Relaxed crystal structures

LiLu2In (Fm-3m), relaxed in r2SCAN:
{"group": "Fm-3m", "cell": {"a": 7.264}, "sites": [["Lu", "8c", 0.25, 0.25, 0.25], ["Li", "4b", 0.5, 0.5, 0.5], ["In", "4a", 0, 0, 0]]}

LaLuMg2 (Fm-3m), relaxed in r2SCAN:
{"group": "Fm-3m", "cell": {"a": 7.7}, "sites": [["Mg", "8c", 0.25, 0.25, 0.25], ["La", "4b", 0.5, 0.5, 0.5], ["Lu", "4a", 0, 0, 0]]}

LaLuHg2 (Fm-3m), relaxed in PBE:
{"group": "Fm-3m", "cell": {"a": 7.607}, "sites": [["Hg", "8c", 0.25, 0.25, 0.25], ["La", "4b", 0.5, 0.5, 0.5], ["Lu", "4a", 0, 0, 0]]}

LaLuZn2 (Fm-3m), relaxed in r2SCAN:
{"group": "Fm-3m", "cell": {"a": 7.249}, "sites": [["Zn", "8c", 0.25, 0.25, 0.25], ["La", "4b", 0.5, 0.5, 0.5], ["Lu", "4a", 0, 0, 0]]}

LaLuCd2 (Fm-3m), relaxed in r2SCAN:
{"group": "Fm-3m", "cell": {"a": 7.609}, "sites": [["Cd", "8c", 0.25, 0.25, 0.25], ["La", "4b", 0.5, 0.5, 0.5], ["Lu", "4a", 0, 0, 0]]}

Lu3H (R3m), relaxed in PBE:
{"group": "R3m", "cell": {"a": 3.52, "c": 25.551}, "sites": [["Lu", "3a", 0, 0, 0], ["Lu", "3a", 0, 0, 0.2181], ["Lu", "3a", 0, 0, 0.7753], ["H", "3a", 0, 0, 0.6925]]}

LaLuHgCd (F-43m), relaxed in r2SCAN:
{"group": "F-43m", "cell": {"a": 7.58}, "sites": [["Cd", "4c", 0.25, 0.25, 0.25], ["Hg", "4d", 0.75, 0.75, 0.75], ["La", "4b", 0.5, 0.5, 0.5], ["Lu", "4a", 0, 0, 0]]}

LuAcCd2 (Fm-3m), relaxed in PBE:
{"group": "Fm-3m", "cell": {"a": 7.812}, "sites": [["Cd", "8c", 0.25, 0.25, 0.25], ["Ac", "4b", 0.5, 0.5, 0.5], ["Lu", "4a", 0, 0, 0]]}

LaLuZn2 (P4/mmm), relaxed in r2SCAN:
{"group": "P4/mmm", "cell": {"a": 3.563, "c": 7.385}, "sites": [["Lu", "1a", 0, 0, 0], ["La", "1b", 0, 0, 0.5], ["Zn", "2h", 0.5, 0.5, 0.2116]]}

LaLuHg2 (P4/mmm), relaxed in PBE:
{"group": "P4/mmm", "cell": {"a": 3.709, "c": 7.853}, "sites": [["Lu", "1a", 0, 0, 0], ["La", "1b", 0, 0, 0.5], ["Hg", "2h", 0.5, 0.5, 0.2205]]}
